Relaxed structures from a DFT study of P substituting for Al at the Σ3 (112)[1-10] symmetric tilt grain boundary in CsCl-type RhAl

They can include metastable forms and reference structures, such as a clean host or a free molecule. Learned potentials proposed many of the starting structures, and made any amorphous part.

A periodic cell (Al95PRh96), relaxed in r2SCAN with the first 24 atoms held:
192
Lattice="8.4246 5.159 0 -8.4246 5.159 0 0 0 29.5467" pbc="T T T"
Rh -2.107 2.631 0
Rh 2.106 2.631 0
Al -6.319 5.204 0
Al -2.106 5.204 0
Al 2.106 5.204 0
Al 6.318 5.204 0
Rh -2.106 7.79 0
Rh 2.106 7.79 0
Al 0 1.769 1.339
Al -4.212 6.928 1.339
Al 0 6.928 1.339
Al 4.212 6.928 1.339
Rh -4.213 4.329 1.374
Rh 0 4.329 1.374
Rh 4.213 4.329 1.374
Rh 0 9.488 1.374
Al 0 1.769 28.207
Rh -4.213 4.329 28.173
Rh 0 4.329 28.173
Rh 4.213 4.329 28.173
Al -4.212 6.928 28.207
Al 0 6.928 28.207
Al 4.212 6.928 28.207
Rh 0 9.488 28.173
Al -2.106 3.456 2.481
Al 2.107 3.456 2.481
Rh -6.318 6.05 2.51
Rh -2.106 6.05 2.51
Rh 2.107 6.05 2.511
Rh 6.319 6.05 2.511
Al -2.105 8.615 2.481
Al 2.107 8.615 2.481
Al 0.002 0.011 3.727
Al -4.211 5.17 3.728
Al 0.001 5.17 3.727
Al 4.214 5.17 3.728
Rh -4.211 2.583 3.777
Rh 0.001 2.584 3.776
Rh 4.213 2.584 3.775
Rh 0.001 7.743 3.776
Al -2.104 1.717 4.946
Al 2.108 1.717 4.944
Al -2.104 6.876 4.944
Al 2.108 6.876 4.946
Rh -6.316 4.301 4.955
Rh -2.104 4.301 4.955
Rh 2.108 4.301 4.956
Rh 6.321 4.301 4.956
Rh 0.003 0.849 6.178
Al -4.209 3.435 6.174
Al 0.003 3.435 6.175
Al 4.215 3.433 6.173
Rh -4.209 6.008 6.178
Rh 0.003 6.008 6.178
Rh 4.215 6.005 6.181
Al 0.003 8.594 6.175
Rh -2.102 2.566 7.389
Rh 2.111 2.566 7.388
Al -6.314 5.145 7.384
Al -2.103 5.145 7.384
Al 2.108 5.145 7.388
Al 6.324 5.145 7.388
Rh -2.103 7.724 7.389
Rh 2.11 7.725 7.389
Al 0.006 1.698 8.598
Rh -4.208 4.282 8.6
Rh 0.004 4.284 8.601
Rh 4.217 4.277 8.601
Al -4.207 6.857 8.606
Al 0.003 6.857 8.598
Al 4.217 6.859 8.597
Rh 0.005 9.443 8.601
Al -2.102 3.418 9.831
Al 2.109 3.417 9.83
Rh -6.31 5.992 9.819
Rh -2.104 5.992 9.819
Rh 2.108 5.991 9.826
Rh 6.327 5.991 9.826
Al -2.098 8.575 9.83
Al 2.114 8.577 9.831
Rh 0.004 2.552 11.001
Al -4.206 5.124 11.044
Al 4.219 5.153 11.001
Rh -4.206 7.736 11.04
Rh 0.01 7.711 11.001
Rh 4.219 7.707 11.009
Al 0.017 5.112 11.051
Al -0.005 10.271 11.051
Al 2.068 1.647 12.262
Al -2.112 1.67 12.306
Rh -6.298 4.242 12.272
Rh -2.113 4.242 12.272
Rh 2.165 4.21 12.291
Rh 6.275 4.21 12.293
Al -2.053 6.805 12.263
Al 2.127 6.83 12.306
Rh -0.004 0.802 13.392
Al -4.205 3.323 13.448
P 4.22 3.296 13.408
Al 0.01 3.367 13.428
Rh 4.221 5.848 13.393
Rh 0.022 5.96 13.392
Rh -4.204 6.057 13.364
Al 0.006 8.526 13.428
Rh 2.183 2.549 14.73
Rh -2.158 7.707 14.732
Rh -2.08 2.543 14.772
Al -6.303 5.12 14.773
Al -2.102 5.12 14.773
Al 2.078 5.15 14.817
Al 6.366 5.149 14.816
Rh 2.101 7.702 14.772
Al -4.204 3.412 16.12
Al 0.013 3.412 16.11
Al 4.221 3.448 16.074
Rh -4.204 6.015 16.145
Al 0.003 8.571 16.11
Rh 0.027 0.861 16.153
Rh -0.009 6.019 16.153
Rh 4.22 6.018 16.167
Al 2.123 1.724 17.25
Al -2.107 6.882 17.25
Al -2.095 1.721 17.259
Rh -6.31 4.285 17.282
Rh -2.101 4.285 17.282
Rh 2.114 4.28 17.276
Rh 6.325 4.281 17.277
Al 2.11 6.88 17.26
Al 0.007 0.005 18.5
Rh 0.01 2.592 18.548
Rh 4.22 2.597 18.541
Al -4.206 5.167 18.5
Al 0.006 5.164 18.499
Al 4.218 5.168 18.503
Rh 0.004 7.752 18.548
Rh -4.205 2.597 18.556
Al -2.099 3.453 19.719
Al 2.113 3.451 19.719
Rh -6.312 6.027 19.727
Rh -2.101 6.027 19.727
Rh 2.111 6.027 19.728
Rh 6.325 6.026 19.728
Al -2.101 8.61 19.719
Al 2.111 8.612 19.719
Al 0.006 1.73 20.947
Rh 0.005 4.316 20.95
Rh 4.217 4.317 20.949
Al -4.207 6.891 20.943
Al 0.004 6.889 20.947
Al 4.217 6.89 20.949
Rh 0.005 9.475 20.95
Rh -4.207 4.318 20.952
Rh -2.102 2.594 22.161
Rh 2.111 2.594 22.16
Al -6.314 5.174 22.16
Al -2.103 5.174 22.16
Al 2.11 5.173 22.16
Al 6.323 5.173 22.16
Rh -2.102 7.753 22.16
Rh 2.11 7.753 22.161
Rh 0.004 0.872 23.37
Al -4.209 3.459 23.372
Al 0.003 3.458 23.372
Al 4.215 3.458 23.372
Rh -4.209 6.032 23.37
Rh 0.003 6.031 23.37
Rh 4.216 6.031 23.37
Al 0.003 8.617 23.372
Al -2.104 1.735 24.602
Al 2.109 1.735 24.602
Rh -6.316 4.319 24.592
Rh -2.104 4.319 24.592
Rh 2.108 4.319 24.592
Rh 6.321 4.319 24.592
Al -2.104 6.894 24.602
Al 2.108 6.894 24.602
Al 0.002 0.023 25.82
Rh -4.211 2.597 25.771
Rh 0.001 2.597 25.771
Rh 4.214 2.597 25.771
Al -4.21 5.182 25.82
Al 0.002 5.182 25.82
Al 4.214 5.182 25.82
Rh 0.001 7.756 25.771
Rh -6.318 6.057 27.036
Rh -2.105 6.057 27.036
Rh 2.107 6.057 27.036
Rh 6.319 6.057 27.036
Al -2.105 3.464 27.066
Al 2.107 3.464 27.066
Al -2.105 8.623 27.066
Al 2.107 8.623 27.066

A periodic cell (Al95PRh96), relaxed in r2SCAN with the first 24 atoms held:
192
Lattice="8.4246 5.159 0 -8.4246 5.159 0 0 0 29.5467" pbc="T T T"
Rh -2.107 2.631 0
Rh 2.106 2.631 0
Al -6.319 5.204 0
Al -2.106 5.204 0
Al 2.106 5.204 0
Al 6.318 5.204 0
Rh -2.106 7.79 0
Rh 2.106 7.79 0
Al 0 1.769 1.339
Al -4.212 6.928 1.339
Al 0 6.928 1.339
Al 4.212 6.928 1.339
Rh -4.213 4.329 1.374
Rh 0 4.329 1.374
Rh 4.213 4.329 1.374
Rh 0 9.488 1.374
Al 0 1.769 28.207
Rh -4.213 4.329 28.173
Rh 0 4.329 28.173
Rh 4.213 4.329 28.173
Al -4.212 6.928 28.207
Al 0 6.928 28.207
Al 4.212 6.928 28.207
Rh 0 9.488 28.173
Al -2.106 3.463 2.482
Al 2.107 3.463 2.481
Rh -6.317 6.056 2.51
Rh -2.105 6.057 2.51
Rh 2.107 6.056 2.511
Rh 6.319 6.057 2.51
Al -2.105 8.622 2.481
Al 2.107 8.622 2.481
Al 0.002 0.022 3.727
Al -4.21 5.181 3.727
Al 0.001 5.181 3.727
Al 4.214 5.181 3.727
Rh -4.211 2.595 3.776
Rh 0.002 2.595 3.776
Rh 4.213 2.595 3.776
Rh 0.002 7.754 3.776
Al -2.104 1.734 4.945
Al 2.109 1.733 4.946
Al -2.104 6.891 4.943
Al 2.108 6.892 4.946
Rh -6.315 4.318 4.955
Rh -2.104 4.318 4.957
Rh 2.108 4.318 4.955
Rh 6.321 4.317 4.956
Rh 0.003 0.869 6.179
Al -4.208 3.456 6.172
Al 0.002 3.456 6.172
Al 4.214 3.456 6.173
Rh -4.206 6.029 6.179
Rh 0.001 6.028 6.18
Rh 4.216 6.028 6.179
Al 0.005 8.614 6.173
Rh -2.101 2.595 7.39
Rh 2.111 2.593 7.388
Al -6.312 5.173 7.385
Al -2.101 5.177 7.403
Al 2.109 5.173 7.385
Al 6.323 5.175 7.383
Rh -2.101 7.747 7.388
Rh 2.111 7.751 7.388
Al 0.005 1.728 8.598
Rh -4.203 4.315 8.595
Rh 0.002 4.315 8.595
Rh 4.215 4.314 8.599
Al -4.205 6.886 8.6
Al 0.004 6.886 8.6
Al 4.219 6.887 8.598
Rh 0.008 9.473 8.599
Al 2.124 3.443 9.833
Al -2.099 3.451 9.828
Rh -6.312 6.026 9.822
Rh 2.112 6.027 9.822
Rh 6.325 6.022 9.83
Al -2.1 8.634 9.78
Al 2.102 8.602 9.833
Rh -2.1 6.05 9.893
Rh -4.205 2.583 10.998
Rh 0.009 2.583 10.998
Al -4.237 5.129 11.011
Al 0.039 5.128 11.011
Al -8.417 5.155 11.048
Al 4.219 5.156 11.048
Rh -4.179 7.745 10.999
Rh -0.019 7.745 11
Rh -2.098 4.297 12.246
Al -2.097 1.716 12.291
Al 2.126 1.72 12.301
Rh 6.327 4.166 12.261
Rh -6.295 4.291 12.272
Rh 2.099 4.292 12.272
Al 2.104 6.879 12.302
P -2.096 6.91 12.371
Rh -4.078 6.073 13.307
Rh -0.114 6.072 13.308
Rh 0.003 0.852 13.384
Al -4.19 3.427 13.439
Al -0.004 3.426 13.438
Rh 4.23 6.011 13.384
Al 4.171 3.462 13.468
Al 0.06 8.62 13.468
Rh -2.093 7.731 14.748
Rh -2.093 2.54 14.775
Rh 2.108 2.551 14.77
Al -6.291 5.139 14.771
Al -2.095 5.101 14.825
Al 2.1 5.139 14.772
Al 6.33 5.132 14.774
Rh 2.131 7.71 14.77
Rh 0.01 0.818 16.143
Al -4.207 3.373 16.12
Al 0.014 3.373 16.119
Al 4.222 3.372 16.125
Rh -4.208 5.97 16.127
Rh 0.015 5.971 16.127
Rh 4.221 5.976 16.143
Al 0.009 8.532 16.125
Al -2.098 6.848 17.242
Al -2.097 1.687 17.253
Al 2.116 1.691 17.251
Rh -6.313 4.257 17.287
Rh -2.098 4.253 17.287
Rh 2.117 4.257 17.286
Rh 6.327 4.252 17.283
Al 2.114 6.85 17.251
Rh 0.008 2.56 18.549
Al -4.206 5.136 18.493
Al 0.009 5.136 18.493
Al 4.22 5.135 18.5
Rh -4.203 7.718 18.546
Rh 0.007 7.718 18.546
Rh 4.221 7.719 18.549
Al 0.007 10.294 18.5
Al -2.099 3.425 19.72
Al 2.113 3.427 19.717
Rh -6.311 6.002 19.728
Rh -2.099 6 19.724
Rh 2.112 6.002 19.728
Rh 6.325 6 19.727
Al -2.099 8.584 19.717
Al 2.113 8.586 19.717
Al 0.006 1.706 20.948
Rh -4.207 4.293 20.948
Rh 0.006 4.293 20.948
Rh 4.218 4.292 20.948
Al -4.206 6.864 20.947
Al 0.005 6.864 20.947
Al 4.218 6.865 20.948
Rh 0.006 9.451 20.948
Rh -2.101 2.574 22.16
Rh 2.111 2.575 22.16
Al -6.313 5.154 22.159
Al -2.101 5.154 22.158
Al 2.111 5.154 22.159
Al 6.323 5.153 22.159
Rh -2.101 7.733 22.159
Rh 2.111 7.734 22.16
Rh 0.004 0.856 23.37
Al -4.209 3.442 23.371
Al 0.004 3.442 23.371
Al 4.216 3.442 23.371
Rh -4.208 6.015 23.37
Rh 0.004 6.015 23.37
Rh 4.216 6.015 23.37
Al 0.004 8.601 23.371
Al -2.103 1.723 24.601
Al 2.109 1.723 24.601
Rh -6.316 4.307 24.591
Rh -2.103 4.307 24.591
Rh 2.109 4.307 24.591
Rh 6.321 4.306 24.591
Al -2.103 6.881 24.601
Al 2.109 6.882 24.601
Al 0.002 0.015 25.819
Rh -4.211 2.588 25.771
Rh 0.002 2.589 25.771
Rh 4.214 2.588 25.771
Al -4.21 5.174 25.819
Al 0.002 5.174 25.819
Al 4.214 5.174 25.819
Rh 0.001 7.747 25.771
Rh -6.317 6.053 27.036
Rh -2.105 6.052 27.036
Rh 2.107 6.052 27.036
Rh 6.319 6.052 27.036
Al -2.105 3.459 27.066
Al 2.107 3.459 27.066
Al -2.105 8.618 27.066
Al 2.107 8.618 27.065

A periodic cell (Al95PRh96), relaxed in r2SCAN with the first 24 atoms held:
192
Lattice="8.4246 5.159 0 -8.4246 5.159 0 0 0 29.5467" pbc="T T T"
Rh -2.107 2.631 0
Rh 2.106 2.631 0
Al -6.319 5.204 0
Al -2.106 5.204 0
Al 2.106 5.204 0
Al 6.318 5.204 0
Rh -2.106 7.79 0
Rh 2.106 7.79 0
Al 0 1.769 1.339
Al -4.212 6.928 1.339
Al 0 6.928 1.339
Al 4.212 6.928 1.339
Rh -4.213 4.329 1.374
Rh 0 4.329 1.374
Rh 4.213 4.329 1.374
Rh 0 9.488 1.374
Al 0 1.769 28.207
Rh -4.213 4.329 28.173
Rh 0 4.329 28.173
Rh 4.213 4.329 28.173
Al -4.212 6.928 28.207
Al 0 6.928 28.207
Al 4.212 6.928 28.207
Rh 0 9.488 28.173
Al -2.106 3.459 2.481
Al 2.107 3.459 2.481
Rh -6.318 6.053 2.51
Rh -2.106 6.053 2.51
Rh 2.107 6.053 2.51
Rh 6.319 6.053 2.51
Al -2.106 8.618 2.481
Al 2.106 8.618 2.481
Al 0.001 0.016 3.726
Al -4.211 5.175 3.727
Al 0.001 5.175 3.727
Al 4.213 5.175 3.727
Rh -4.212 2.589 3.775
Rh 0.001 2.589 3.775
Rh 4.213 2.589 3.775
Rh 0.001 7.748 3.776
Al -2.105 1.724 4.944
Al 2.108 1.724 4.944
Al -2.105 6.883 4.946
Al 2.107 6.883 4.944
Rh -6.317 4.308 4.955
Rh -2.105 4.309 4.955
Rh 2.107 4.308 4.955
Rh 6.32 4.308 4.954
Rh 0.003 0.858 6.176
Al -4.21 3.444 6.174
Al 0.002 3.444 6.174
Al 4.215 3.444 6.174
Rh -4.21 6.016 6.177
Rh 0.002 6.016 6.178
Rh 4.214 6.017 6.176
Al 0.002 8.603 6.174
Rh -2.103 2.577 7.386
Rh 2.11 2.577 7.386
Al -6.316 5.157 7.387
Al -2.103 5.157 7.387
Al 2.11 5.157 7.387
Al 6.322 5.155 7.382
Rh -2.103 7.736 7.389
Rh 2.108 7.736 7.386
Al 0.006 1.71 8.596
Rh -4.209 4.295 8.599
Rh 0.004 4.295 8.6
Rh 4.218 4.296 8.598
Al -4.207 6.869 8.598
Al 0.003 6.869 8.598
Al 4.214 6.869 8.596
Rh 0.001 9.455 8.598
Al -2.101 3.435 9.825
Al 2.115 3.432 9.826
Rh -6.314 6.007 9.821
Rh -2.102 6.006 9.822
Rh 2.111 6.007 9.821
Rh 6.323 6.003 9.814
Al -2.101 8.592 9.843
Al 2.107 8.591 9.826
Rh 0.011 2.568 10.999
Al -4.206 5.142 11.046
Al 0.004 5.142 11.046
Al 4.22 5.135 11.043
Rh -4.206 7.725 10.997
Rh 0.004 7.725 10.998
Rh 4.212 7.727 10.999
Al 0.003 10.295 11.042
Al -2.099 1.723 12.232
Al 2.095 1.686 12.303
Rh -6.315 4.264 12.263
Rh -2.1 4.26 12.274
Rh 2.114 4.264 12.263
Rh 6.325 4.27 12.308
Al 2.13 6.845 12.303
Al -2.1 6.862 12.302
Rh -0.053 0.803 13.396
Al -4.207 3.381 13.432
Al 0.009 3.381 13.432
Al 4.185 3.359 13.419
Rh -4.202 5.983 13.395
Rh 0.003 5.982 13.396
Rh 4.281 5.961 13.395
Al 0.041 8.517 13.419
Rh -2.095 2.46 14.774
Rh 2.117 2.543 14.774
Al -6.317 5.129 14.773
Al -2.098 5.132 14.773
Al 2.121 5.128 14.773
P 6.327 5.157 14.775
Rh 2.116 7.701 14.774
Rh -2.096 7.829 14.773
Al -4.207 3.382 16.114
Al 0.008 3.382 16.114
Al 4.185 3.36 16.128
Al 0.042 8.519 16.128
Rh -0.054 0.805 16.151
Rh -4.202 5.984 16.152
Rh 0.003 5.984 16.151
Rh 4.28 5.963 16.152
Al 2.095 1.687 17.244
Rh 6.324 4.272 17.238
Al 2.129 6.846 17.244
Al -2.1 6.863 17.244
Al -2.1 1.725 17.315
Rh -6.315 4.266 17.284
Rh -2.1 4.262 17.273
Rh 2.114 4.266 17.284
Rh 0.011 2.569 18.548
Al -4.206 5.143 18.501
Al 0.004 5.143 18.501
Al 4.22 5.137 18.504
Rh -4.206 7.727 18.549
Rh 0.004 7.727 18.549
Rh 4.212 7.728 18.548
Al 0.002 10.296 18.504
Al -2.102 3.437 19.721
Al 2.115 3.434 19.721
Rh -6.314 6.008 19.726
Rh -2.102 6.008 19.725
Rh 2.111 6.008 19.726
Rh 6.323 6.005 19.733
Al -2.101 8.593 19.704
Al 2.107 8.593 19.721
Rh -4.209 4.297 20.948
Rh 0.004 4.296 20.947
Rh 4.218 4.297 20.949
Al -4.208 6.87 20.949
Al 0.003 6.87 20.949
Rh 0.001 9.456 20.949
Al 0.006 1.711 20.951
Al 4.214 6.87 20.951
Rh -2.103 2.578 22.16
Rh 2.11 2.578 22.16
Al -6.316 5.158 22.16
Al -2.103 5.158 22.159
Al 2.11 5.158 22.16
Al 6.322 5.156 22.165
Rh -2.103 7.737 22.158
Rh 2.108 7.737 22.161
Rh 0.003 0.858 23.371
Al -4.21 3.445 23.372
Al 0.002 3.445 23.372
Al 4.215 3.445 23.373
Rh -4.21 6.017 23.369
Rh 0.002 6.017 23.369
Rh 4.214 6.018 23.371
Al 0.002 8.604 23.373
Al -2.105 1.725 24.602
Al 2.108 1.725 24.602
Rh -6.317 4.309 24.592
Rh -2.104 4.309 24.592
Rh 2.108 4.309 24.592
Rh 6.32 4.309 24.593
Al -2.105 6.884 24.6
Al 2.107 6.884 24.602
Al 0.001 0.016 25.82
Rh -4.212 2.59 25.771
Rh 0.001 2.59 25.771
Rh 4.213 2.59 25.771
Al -4.211 5.175 25.82
Al 0.001 5.175 25.82
Al 4.213 5.175 25.82
Rh 0.001 7.748 25.771
Rh -6.318 6.053 27.036
Rh -2.105 6.053 27.036
Rh 2.107 6.053 27.036
Rh 6.319 6.053 27.036
Al -2.106 3.46 27.066
Al 2.107 3.46 27.066
Al -2.106 8.618 27.066
Al 2.107 8.619 27.066

A slab (Al95PRh96), relaxed in r2SCAN with the first 24 atoms held:
192
Lattice="8.4246 5.159 0 -8.4246 5.159 0 0 0 41.01" pbc="T T F"
Rh -4.213 4.344 18.525
Rh 0 4.344 18.525
Rh 4.213 4.344 18.525
Rh 0 9.503 18.525
Al 0 1.785 18.557
Al -4.212 6.944 18.557
Al 0 6.944 18.557
Al 4.212 6.944 18.557
Rh -2.107 2.648 19.896
Rh 2.106 2.648 19.896
Al -6.319 5.22 19.896
Al -2.106 5.22 19.896
Al 2.106 5.22 19.896
Al 6.318 5.22 19.896
Rh -2.106 7.807 19.896
Rh 2.106 7.807 19.896
Al 0 1.784 21.236
Al -4.212 6.943 21.236
Al 0 6.943 21.236
Al 4.212 6.943 21.236
Rh -4.213 4.344 21.27
Rh 0 4.344 21.27
Rh 4.213 4.344 21.27
Rh 0 9.503 21.27
Al 0 3.405 6.509
Al 4.205 3.436 6.507
Al -0.013 8.565 6.509
Rh 0.021 0.806 6.594
P -4.218 3.441 6.612
Rh -4.218 5.882 6.622
Rh -0.034 5.965 6.594
Rh 4.205 6.089 6.574
Al -2.076 1.637 7.525
Al 2.116 1.661 7.514
Al -2.129 6.82 7.514
Al 2.062 6.796 7.527
Rh -6.279 4.178 7.63
Rh -2.158 4.178 7.63
Rh 2.11 4.225 7.645
Rh 6.301 4.225 7.644
Al 4.205 5.152 8.835
Rh -0.003 2.567 8.91
Al -0.01 5.145 8.86
Al -4.22 5.156 8.914
Rh -4.219 7.706 8.891
Rh -0.012 7.726 8.91
Rh 4.205 7.732 8.873
Al -0.004 10.304 8.859
Al -2.111 3.435 10.038
Al 2.103 3.438 10.033
Al -2.116 8.597 10.033
Al 2.098 8.595 10.037
Rh -6.332 6.021 10.098
Rh -2.107 6.02 10.098
Rh 2.104 6.025 10.098
Rh 6.307 6.025 10.097
Al -0.009 1.722 11.295
Rh -4.219 4.293 11.307
Rh -0.004 4.299 11.301
Rh 4.206 4.293 11.288
Al -4.218 6.878 11.294
Al -0.002 6.881 11.295
Al 4.207 6.877 11.292
Rh -0.008 9.458 11.3
Rh -2.112 2.599 12.521
Rh 2.101 2.599 12.519
Al -6.325 5.171 12.501
Al -2.11 5.171 12.501
Al 2.102 5.17 12.5
Al 6.312 5.17 12.5
Rh -2.111 7.758 12.519
Rh 2.101 7.757 12.522
Rh -0.005 0.873 13.72
Al -4.216 3.458 13.726
Al -0.003 3.46 13.721
Al 4.208 3.46 13.717
Rh -4.216 6.032 13.72
Rh -0.004 6.032 13.719
Rh 4.208 6.03 13.716
Al -0.005 8.619 13.721
Al -2.109 1.741 14.948
Al 2.103 1.742 14.947
Rh -6.322 4.328 14.945
Rh -2.109 4.328 14.945
Rh 2.104 4.329 14.944
Rh 6.314 4.329 14.944
Al -2.11 6.901 14.947
Al 2.103 6.901 14.948
Rh -4.214 2.605 16.123
Rh -0.002 2.606 16.123
Rh 4.21 2.606 16.122
Rh -0.003 7.765 16.122
Al -0.003 0.033 16.169
Al -4.214 5.192 16.169
Al -0.002 5.191 16.169
Al 4.21 5.191 16.168
Al -2.107 3.476 17.413
Al 2.106 3.476 17.413
Rh -6.32 6.069 17.387
Rh -2.107 6.069 17.387
Rh 2.105 6.069 17.387
Rh 6.317 6.069 17.387
Al -2.107 8.634 17.413
Al 2.105 8.634 17.413
Al -2.107 3.474 22.377
Al 2.105 3.474 22.377
Rh -6.32 6.068 22.407
Rh -2.107 6.068 22.407
Rh 2.105 6.067 22.407
Rh 6.317 6.068 22.407
Al -2.107 8.633 22.377
Al 2.105 8.633 22.377
Al -0.002 0.031 23.625
Al -4.215 5.19 23.625
Al -0.002 5.19 23.625
Al 4.21 5.19 23.625
Rh -4.214 2.605 23.672
Rh -0.002 2.605 23.672
Rh 4.21 2.605 23.672
Rh -0.002 7.764 23.672
Al -2.109 1.739 24.841
Al 2.103 1.739 24.841
Al -2.109 6.898 24.841
Al 2.103 6.898 24.841
Rh -6.322 4.323 24.852
Rh -2.109 4.323 24.852
Rh 2.103 4.322 24.852
Rh 6.315 4.322 24.852
Rh -0.004 0.875 26.072
Al -4.216 3.46 26.075
Al -0.004 3.459 26.075
Al 4.208 3.46 26.075
Rh -4.217 6.034 26.072
Rh -0.004 6.034 26.072
Rh 4.208 6.034 26.071
Al -0.004 8.618 26.075
Rh -2.111 2.589 27.281
Rh 2.101 2.59 27.281
Al -6.324 5.17 27.282
Al -2.112 5.17 27.282
Al 2.101 5.17 27.282
Al 6.313 5.17 27.282
Rh -2.111 7.748 27.281
Rh 2.101 7.748 27.281
Al -0.006 1.724 28.51
Rh -4.219 4.311 28.49
Rh -0.006 4.311 28.49
Rh 4.206 4.312 28.49
Al -4.218 6.883 28.51
Al -0.006 6.883 28.51
Al 4.206 6.883 28.51
Rh -0.006 9.47 28.49
Al -2.113 3.433 29.715
Al 2.099 3.433 29.715
Rh -6.325 6.012 29.703
Rh -2.113 6.013 29.703
Rh 2.099 6.013 29.703
Rh 6.311 6.013 29.703
Al -2.113 8.592 29.715
Al 2.099 8.592 29.715
Rh -0.008 2.575 30.907
Rh 4.205 2.575 30.907
Rh -0.008 7.734 30.907
Rh 4.205 7.734 30.907
Al -4.22 5.152 30.973
Al -0.008 5.152 30.973
Al 4.205 5.152 30.973
Al -0.008 10.311 30.973
Rh -6.326 4.279 32.093
Rh -2.114 4.279 32.093
Rh 2.098 4.279 32.093
Rh 6.311 4.279 32.093
Al -2.114 1.706 32.152
Al 2.099 1.706 32.152
Al -2.114 6.865 32.152
Al 2.099 6.865 32.152
Rh -0.006 0.783 33.358
Rh -4.218 5.942 33.358
Rh -0.006 5.942 33.358
Rh 4.207 5.942 33.358
Al -4.219 3.386 33.483
Al -0.007 3.386 33.483
Al 4.206 3.386 33.483
Al -0.007 8.545 33.483
Rh -2.112 2.545 34.422
Rh 2.1 2.545 34.422
Rh -2.112 7.704 34.422
Rh 2.1 7.704 34.422
Al -6.324 5.134 34.496
Al -2.112 5.134 34.496
Al 2.1 5.134 34.496
Al 6.313 5.134 34.496
